Relaxed structures: amorphous Zn36Ga25Hf25Sn14 oxide

A learned potential made each cell by melting and quenching, and DFT then relaxed it at 0 K.

A cell of the glass, with its volume free (Ga10Hf10O61Sn6Zn14), relaxed in r2SCAN+rVV10:
101
Lattice="10.651 0 0 0 10.651 0 0 0 10.651" pbc="T T T"
O 5.701 8.941 0.044
O 5.942 0.831 0.078
O 7.944 3.444 0.081
O 10.601 2.025 0.217
O 8.372 8.806 0.343
O 3.537 10.374 0.377
Sn 9.762 3.925 0.572
O 2.621 5.053 0.573
O 10.433 5.907 0.747
O 2.603 7.725 0.721
O 0.415 10.187 0.7
Hf 6.437 4.454 0.918
O 5.817 6.473 1.276
Zn 2.058 9.455 1.361
Sn 5.264 10.272 1.627
Zn 4.024 7.021 1.937
O 4.941 3.602 1.977
Hf 0.255 1.156 2.062
Ga 8.634 9.194 2.095
O 2.034 2.228 2.209
O 7.895 5.074 2.227
Hf 2.898 4.106 2.267
O 9.875 3.03 2.439
Zn 10.517 6.53 2.676
O 4.331 8.817 2.737
O 6.918 9.791 2.731
O 9.337 0.073 2.884
O 4.569 1.023 2.891
Zn 7.176 6.762 2.911
O 8.934 7.606 2.915
O 1.05 4.901 3.045
O 1.674 10.458 3.005
O 7.111 1.906 3.184
O 3.575 5.814 3.362
Zn 7.956 3.631 3.501
Ga 5.429 2.644 3.681
Hf 2.883 1.216 3.935
Ga 0.173 3.667 4.123
O 0.917 7.474 4.078
O 3.28 3.246 4.16
Zn 1.976 8.985 4.22
Sn 7.816 0.402 4.303
O 0.515 1.788 4.268
O 6.202 4.122 4.526
O 6.102 7.312 4.499
Ga 5.077 8.96 4.477
Zn 5.083 5.619 4.718
Zn 2.023 5.936 4.703
O 3.535 10.029 4.906
O 9.157 4.147 4.954
O 4.775 1.853 5.438
O 6.527 9.852 5.394
O 1.24 4.258 5.647
O 9.315 10.434 5.639
O 7.702 1.831 5.841
Zn 8.488 5.81 5.892
Zn 10.622 8.02 5.884
Sn 0.377 0.794 6.018
O 8.745 7.702 6.035
O 2.349 1.358 6.071
O 3.662 5.452 6.142
O 1.205 9.611 6.093
Hf 3.259 3.372 6.231
Hf 6.831 8.037 6.544
O 4.54 8.373 6.452
Ga 8.82 3.254 6.664
O 1.34 6.786 6.681
O 6.682 6.051 6.938
Hf 3.146 10.158 6.984
Hf 5.953 1.971 7.083
O 10.13 2.046 7.321
Zn 8.658 0.443 7.37
O 9.441 4.976 7.382
Hf 3.389 6.973 7.52
Sn 0.752 5.022 7.595
O 4.633 3.352 7.668
O 7.32 3.401 7.744
O 1.982 3.374 7.827
O 4.367 0.636 8.096
O 6.951 0.652 8.199
O 2.704 8.753 8.312
O 1.309 0.334 8.522
Ga 6.808 4.984 8.476
O 6.938 8.531 8.452
O 2.256 5.796 8.841
O 9.231 10.236 8.988
O 4.651 6.998 9.072
Sn 1.129 2.226 9.248
O 0.202 4.085 9.464
Zn 3.596 4.287 9.519
O 0.303 7.805 9.617
Ga 0.24 9.692 9.557
Hf 7.279 10.042 9.7
O 5.515 4.581 9.786
O 7.624 6.125 9.814
Ga 4.221 1.092 9.919
Zn 3.747 8.65 9.959
O 3.008 2.443 10.093
Ga 6.138 7.203 10.17
Zn 9.229 7.168 10.242
Ga 1.489 6.442 10.502

A cell of the glass, with its volume free (Ga10Hf10O60Sn5Zn15), relaxed in r2SCAN+rVV10:
100
Lattice="10.7227 0 0 0 10.7227 0 0 0 10.7227" pbc="T T T"
Zn 2.476 3.925 -0.001
Zn 6.875 4.189 0.317
O 4.15 2.962 0.407
O 8.536 3.183 0.636
Zn 9.772 5.017 0.857
O 5.529 5.442 0.964
Hf 0.205 8.482 1.047
Sn 1.053 0.902 1.053
O 6.925 8.005 1.139
Zn 3.558 9.345 1.339
O 4.528 0.278 1.416
O 9.894 6.827 1.477
O 7.519 0.67 1.617
Zn 7.956 9.538 1.657
O 2.57 4.748 1.855
O 1.638 9.895 1.896
O 10.066 1.21 2.018
O 3.928 7.59 1.991
O 6.383 2.965 2.061
Hf 4.549 3.884 2.146
O 1.831 2.056 2.529
Hf 5.848 6.951 2.457
Hf 8.37 2.432 2.633
Zn 5.644 1.093 2.671
O 9.74 4.068 2.849
O 1.184 7.631 2.779
O 9.603 9.252 2.754
Zn 0.987 3.745 2.887
Hf 2.692 6.36 3.154
Zn 9.928 7.353 3.359
O 4.61 5.467 3.518
Ga 10.013 0.144 3.605
O 4.149 2.548 3.598
O 7.518 6.171 3.61
O 5.847 8.431 3.885
Ga 2.645 1.362 4.077
Zn 1.81 9.117 4.055
O 8.655 1.154 4.261
O 7.523 3.339 4.312
O 1.618 4.919 4.304
O 3.351 10.363 4.317
O 5.991 0.543 4.496
O 0.854 0.451 4.566
Hf 8.795 4.849 4.62
O 3.017 7.592 4.801
Ga 5.01 9.757 4.901
O 9.98 6.447 4.994
Zn 6.974 7.34 5.092
Zn 4.056 3.772 5.173
Ga 6.89 1.889 5.333
O 0.299 8.819 5.468
O 2.485 2.451 5.656
O 10.192 3.527 5.675
O 5.514 3.028 6.175
Sn 1.313 4.307 6.2
Ga 0.594 10.442 6.303
O 3.231 5.142 6.427
O 5.689 6.509 6.357
O 8.062 8.232 6.386
O 8.064 5.146 6.51
Hf 3.814 7.104 6.483
O 5.061 8.991 6.635
Zn 6.119 4.733 6.677
Hf 9.959 7.529 6.704
Ga 9.376 2.38 6.939
O 7.629 1.833 6.999
O 10.106 0.704 7.278
O 0.607 5.937 7.322
Ga 2.614 1.814 7.438
O 2.095 10.719 7.404
Ga 6.639 8.572 7.647
O 1.411 3.165 7.884
O 0.111 8.974 8.003
Zn 6.035 2.401 8.079
O 2.706 7.689 8.069
O 4.144 1.723 8.369
O 9.37 3.516 8.433
Sn 8.314 5.162 8.526
O 9.142 6.983 8.564
O 7.575 9.816 8.611
O 6.405 4.394 8.802
Sn 1.954 9.353 8.971
Hf 9.45 10.194 8.964
Sn 1.576 6.129 9.096
O 6.381 7.317 9.065
Zn 0.142 2.885 9.456
O 3.309 5.312 9.534
Zn 5.128 5.904 9.685
O 9.467 1.22 9.849
O 6.303 1.548 9.866
O 3.439 10.02 10.068
Hf 4.388 1.17 10.319
O 1.734 2.055 10.341
O 0.591 4.754 10.278
Ga 7.888 7.521 10.27
O 1.361 7.713 10.288
O 0.57 10.193 10.296
O 8.169 5.642 10.509
Ga 7.906 1.531 10.696
O 9.126 8.924 10.662

A cell of the glass, with its volume free (Ga10Hf10O61Sn6Zn14), relaxed in r2SCAN+rVV10:
101
Lattice="10.7039 0 0 0 10.7039 0 0 0 10.7039" pbc="T T T"
Hf 0.984 0.629 0.082
Ga 5.441 1.956 0.053
Sn 6.039 5.326 0.085
Zn 2.935 3.708 0.181
O 9.059 3.203 0.268
Zn 9.318 6.509 0.379
Hf 3.347 6.973 0.42
O 1.347 7.237 0.406
O 4.897 8.428 0.494
O 1.101 2.865 0.551
O 7.378 6.782 0.772
O 6.35 3.383 0.866
O 5.358 0.442 1.013
O 7.725 9.626 0.99
O 10.295 0.316 1.416
Sn 3.804 9.949 1.438
Ga 8.036 3.298 1.835
O 2.433 5.425 1.792
O 2.342 0.639 1.885
Zn 0.768 4.214 1.917
O 10.286 5.756 1.879
O 5.157 5.997 1.87
Ga 9.242 9.625 2.029
O 3.72 3.16 2.114
O 3.001 8.182 2.261
Zn 6.617 10.615 2.398
Hf 1.279 6.978 2.709
O 10.612 8.575 2.692
O 7.774 4.832 2.762
Zn 6.857 6.659 2.772
Ga 2.657 2.004 3.045
O 8.851 2.124 2.963
Zn 10.598 1.41 3.107
Hf 4.11 4.864 3.079
O 4.84 9.77 3.237
O 1.106 3.052 3.462
O 8.196 10.044 3.584
O 6.198 1.424 3.689
Ga 9.295 5.512 3.668
O 8.514 7.177 3.777
O 3.139 6.296 4.037
O 0.46 5.758 4.184
O 0.928 0.277 4.302
O 5.969 7.614 4.292
Hf 3.916 8.145 4.427
Ga 0.256 9.294 4.429
Zn 7.978 1.336 4.451
O 1.637 8.091 4.647
O 3.416 1.724 4.707
O 5.049 4.415 4.811
Hf 5.05 0.374 4.882
O 9.37 4.225 5.05
Ga 0.496 3.898 5.138
Sn 7.738 8.483 5.054
O 3.416 9.895 5.339
O 9.625 9.089 5.657
O 6.544 9.96 5.856
O 0.425 2.205 5.995
Zn 1.273 6.702 5.967
Hf 2.016 0.635 6.109
Zn 4.44 2.993 6.068
O 8.048 1.738 6.344
Ga 5.222 5.638 6.256
O 4.386 7.299 6.345
Zn 8.082 3.752 6.353
O 1.524 4.843 6.375
O 7.037 5.33 6.691
O 5.196 1.309 6.762
O 8.186 7.783 6.998
O 0.407 10.513 7.021
O 2.701 2.29 7.215
Hf 9.914 1.444 7.369
O 4.331 4.474 7.413
Hf 6.768 0.334 7.668
Ga 2.561 4.095 7.686
O 0.706 7.622 7.664
Hf 9.854 8.95 7.806
O 2.914 10.311 7.769
O 9.264 3.298 8.087
Zn 4.695 8.084 8.087
O 8.688 10.622 8.111
Sn 7.869 6.301 8.306
Zn 3.744 1.163 8.473
O 5.946 9.556 8.74
Ga 2.056 9.19 8.952
O 0.28 1.713 9.14
O 1.658 4.573 9.234
O 6.068 6.955 9.151
O 3.085 7.649 9.164
O 6.558 1.574 9.275
Zn 0.978 6.533 9.275
Zn 7.84 2.919 9.45
O 7.232 4.713 9.356
O 9.851 5.612 9.403
O 8.675 7.946 9.463
O 0.344 9.703 9.522
Sn 10.572 3.66 9.702
O 3.845 2.27 9.965
O 4.107 5.243 10.337
Sn 6.785 8.524 10.332
O 2.674 10.18 10.476

A cell of the glass, with its volume free (Ga10Hf10O59Sn5Zn14), relaxed in r2SCAN+rVV10:
98
Lattice="10.6397 0 0 0 10.6397 0 0 0 10.6397" pbc="T T T"
O 5.746 6.16 0.05
O 8.063 4.793 0.125
O 4.002 8.722 0.089
O 2.255 3.07 0.34
Ga 1.553 0.026 0.377
O 0.222 1.352 0.4
O 5.454 3.111 0.611
Zn 2.481 7.616 0.665
O 8.96 10.13 0.813
Zn 6.749 1.76 0.949
Sn 1.44 4.873 1.117
O 3.159 0.622 1.226
Hf 10.235 8.281 1.2
O 8.59 2.065 1.288
O 8.326 7.666 1.298
Ga 7.307 9.242 1.264
O 6.086 0.081 1.55
Zn 6.963 6.384 1.548
O 0.877 6.765 1.487
Zn 8.838 3.874 1.701
Hf 4.369 9.695 1.926
O 0.612 9.915 1.983
Hf 9.881 0.869 2.33
O 5.949 8.297 2.338
Zn 2.659 2.287 2.366
O 2.71 4.295 2.519
O 3.153 8.147 2.548
O 10.507 4.531 2.567
O 7.852 5.237 2.919
O 0.974 1.69 3.143
O 9.922 7.716 3.294
Ga 9.552 5.935 3.425
O 8.722 10.3 3.525
O 9.182 2.311 3.844
O 5.136 5.454 3.755
Zn 5.871 7.233 3.928
O 3.647 10.409 3.885
O 6.25 2.278 4.129
Zn 6.606 4.167 4.087
Zn 0.199 3.231 4.2
O 3.469 2.519 4.349
Sn 3.342 4.79 4.294
Hf 2.79 8.375 4.432
Zn 1.673 0.467 4.466
Ga 4.78 1.161 4.755
O 2.312 6.488 4.784
O 1.019 9.289 4.813
Hf 7.879 1.208 4.871
Hf 9.626 8.982 4.884
O 6.172 10.533 5.143
O 9.77 5.645 5.246
O 7.602 7.923 5.209
O 1.528 4.097 5.306
O 4.61 8.047 5.26
O 7 5.103 5.814
O 9.378 0.038 5.907
O 1.216 1.47 6.091
Zn 0.897 5.851 6.056
O 4.053 4.298 6.206
Sn 2.648 2.787 6.43
Hf 6.103 8.896 6.352
Sn 8.368 6.427 6.519
O 3.946 1.184 6.616
O 7.858 2.126 6.612
O 9.732 7.965 6.779
Hf 5.55 5.194 7.197
O 1.808 9.455 7.516
Zn 8.51 0.519 7.576
Zn 0.438 0.603 7.563
O 6.549 7.058 7.592
O 7.012 10.026 7.673
O 1.238 6.532 7.831
O 4.641 9.005 7.907
Zn 8.366 3.304 7.977
O 8.967 5.172 7.982
Sn 3.364 10.549 8.113
O 2.149 3.652 8.235
O 4.171 6.194 8.3
Hf 0.33 8.357 8.434
O 6.333 3.997 8.507
O 9.986 2.204 8.683
Ga 2.485 5.473 8.693
O 9.88 10.166 8.721
O 1.959 0.956 9.175
Ga 6.329 10.591 9.271
O 4.683 0.761 9.369
Hf 5.172 7.669 9.479
O 7.535 1.288 9.631
Ga 0.956 2.721 9.608
Ga 9.418 5.559 9.726
O 9.929 7.309 9.856
Ga 9.299 0.853 10.081
O 6.6 8.957 10.124
O 0.143 4.411 10.26
Ga 6.272 4.423 10.294
O 1.193 8.946 10.307
Zn 3.919 2.133 10.532
O 2.688 5.843 10.47

A cell of the glass, with its volume free (Ga10Hf10O62Sn6Zn15), relaxed in r2SCAN+rVV10:
103
Lattice="10.826 0 0 0 10.826 0 0 0 10.826" pbc="T T T"
O 1.141 2.662 0.037
Sn 10.431 4.17 0.099
O 7.524 8.341 0.055
Ga 0.714 0.798 0.27
O 10.109 8.294 0.408
O 7.559 0.13 0.651
O 8.701 5.16 0.699
O 2.128 10.548 0.746
Sn 2.878 3.396 0.831
Sn 8.274 1.903 0.911
O 4.46 9.712 0.872
O 3.956 1.795 0.984
O 0.821 5.615 1.025
Zn 8.668 7.069 1.119
O 4.469 4.609 1.217
O 5.481 7.562 1.44
O 10.181 0.715 1.566
Hf 6.516 9.592 1.631
O 9.871 3.134 1.728
Hf 3.464 7.967 1.883
Zn 9.852 9.589 1.878
Hf 3.659 0.42 2.349
Zn 5.526 5.789 2.33
O 1.851 3.545 2.518
O 7.436 2.743 2.553
Ga 8.58 4.526 2.569
Ga 0.586 6.406 2.688
O 1.512 7.978 2.651
O 8.07 8.81 2.697
O 5.702 0.202 2.775
O 9.57 6.446 2.944
O 1.657 0.552 3.211
Hf 0.321 2.127 3.207
O 7.16 5.552 3.249
O 3.843 6.51 3.211
O 3.467 9.375 3.312
Zn 5.787 2.122 3.482
O 10.462 9.489 3.731
O 3.908 1.886 3.856
O 9.598 3.745 4.017
Ga 2.431 4.234 4.144
Hf 8.048 7.328 4.213
Hf 1.606 9.46 4.215
O 1.231 5.682 4.299
O 6.149 7.734 4.443
O 9.972 1.248 4.477
Zn 8.313 2.305 4.451
O 1.469 2.788 4.915
O 7.593 0.49 5.148
O 3.882 4.723 5.08
Zn 10.292 5.044 5.132
Hf 4.651 6.721 5.096
Sn 9.322 10.318 5.132
O 6.606 2.913 5.273
Ga 2.864 1.624 5.448
O 8.607 5.976 5.664
O 8.527 8.63 5.734
O 2.431 10.617 5.737
O 0.908 8.328 5.825
Zn 7.285 4.589 5.985
O 3.63 8.057 6.092
Zn 1.769 6.672 6.214
O 4.368 1.093 6.49
Hf 6.382 1.254 6.579
O 5.713 5.739 6.569
O 0.252 5.462 6.791
O 10.474 10.581 6.788
Zn 4.342 4.321 6.953
O 5.947 10.087 7.021
Hf 3.915 9.883 7.082
O 2.807 2.915 7.253
Zn 7.492 9.07 7.385
Ga 0.565 9.093 7.508
Zn 9.462 6.314 7.608
O 2.77 5.638 7.681
O 7.95 1.7 7.761
O 0.024 2.605 7.784
Sn 1.259 4.113 7.875
O 5.609 2.909 7.963
O 8.029 4.646 7.96
Zn 6.695 6.086 8.211
Hf 9.839 0.991 8.319
O 2.241 9.256 8.258
O 7.998 7.453 8.38
Ga 3.973 2.125 8.528
O 10.588 7.853 8.649
O 8.597 10.13 8.685
O 3.833 0.356 8.898
Ga 7.589 3.139 8.874
Zn 3.559 6.818 8.962
O 4.571 8.53 8.976
O 0.36 5.123 9.38
O 0.255 0.083 9.529
O 5.351 5.884 9.594
Ga 9.01 8.639 9.652
O 3.637 3.568 9.752
O 9.221 2.512 10.01
Sn 3.159 9.676 10.065
Zn 5.842 7.711 10.265
Ga 5.31 4.228 10.428
Zn 0.728 7.118 10.373
O 6.748 3.091 10.533
O 2.644 7.69 10.72

A cell of the glass, with its volume free (Ga10Hf10O61Sn6Zn14), relaxed in r2SCAN+rVV10:
101
Lattice="10.7649 0 0 0 10.7649 0 0 0 10.7649" pbc="T T T"
O 1.904 2.942 0.122
O 5.853 8.026 0.075
O 4.749 0.625 0.358
O 4.889 3.312 0.363
O 9.296 3.761 0.447
Ga 5.673 4.96 0.559
Hf 2.214 4.944 0.668
O 2.12 7.173 0.777
O 0.296 9.48 0.995
Hf 3.398 2.055 1.19
O 4.174 5.876 1.246
Hf 6.046 9.648 1.222
O 9.491 6.753 1.544
O 7.094 2.2 1.569
O 7.147 5.158 1.581
O 4.125 8.777 1.646
O 2.326 0.499 1.813
Ga 8.219 3.628 1.915
Ga 0.539 0.319 2.01
Hf 0.466 7.491 1.964
O 7.68 8.85 2.109
O 0.971 5.457 2.174
O 10.564 2.017 2.3
O 2.753 3.632 2.39
Zn 7.727 6.827 2.389
Hf 3.698 7.096 2.819
Zn 0.71 3.732 2.936
Zn 3.661 10.37 2.925
O 4.433 1.843 3.054
O 5.678 10.273 3.207
Zn 6.398 1.44 3.255
O 1.937 7.968 3.439
Ga 8.818 9.666 3.415
O 5.472 7.359 3.557
O 10.209 8.298 3.619
O 8.169 0.623 3.657
O 8.45 3.362 3.774
O 10.732 10.673 3.803
O 5.718 4.098 3.906
Hf 3.902 3.535 4.102
Sn 9.715 1.77 4.232
O 7.985 6.029 4.232
O 3.22 5.546 4.255
Ga 6.169 8.854 4.326
O 2.948 10.167 4.64
O 0.409 3.134 4.764
O 7.942 8.814 4.834
Hf 1.157 9.259 4.994
O 0.19 5.844 5.095
Sn 9.316 7.206 5.11
Hf 7.109 4.461 5.236
Ga 2.02 6.169 5.497
O 3.539 2.592 5.854
Zn 3.147 0.697 6.022
O 5.507 8.716 6.05
O 6.593 2.556 6.077
O 2.253 7.858 6.108
O 9.515 1.302 6.244
O 10.424 8.491 6.248
Hf 10.696 4.255 6.477
O 1.336 10.732 6.502
O 8.744 3.951 6.589
O 5.818 5.357 6.597
Zn 6.499 7.176 6.778
O 8.391 6.863 6.851
O 2.163 5.069 7.051
Zn 3.628 8.621 7.091
Zn 5.202 2.431 7.365
Ga 5.996 9.879 7.447
Sn 8.07 2.181 7.463
O 4.227 10.494 7.509
Zn 2.609 3.208 7.635
O 7.241 0.369 7.732
O 0.722 2.82 7.706
Sn 0.092 0.796 7.804
O 10.571 5.824 7.759
Sn 9.819 7.731 8.078
Zn 4.69 5.587 8.208
O 4.484 7.565 8.433
O 7.048 8.633 8.361
O 3.85 2.223 8.652
Ga 1.428 5.986 8.706
O 9.993 9.73 8.714
O 6.704 2.791 8.873
O 9.425 1.725 8.964
O 0.879 7.791 9.058
Zn 3.314 0.407 9.198
Zn 8.27 10.297 9.235
O 1.285 0.505 9.416
O 6.074 5.624 9.644
O 3.12 5.711 9.58
Ga 6.969 7.245 9.588
O 8.781 7.062 9.689
O 2.932 9.358 9.917
Ga 1.015 9.471 9.967
O 0.622 5.061 10.147
Zn 10.753 2.954 10.178
Hf 3.807 7.677 10.396
Sn 6.3 1.858 10.555
Zn 9.538 5.608 10.743
O 7.177 10.761 10.683
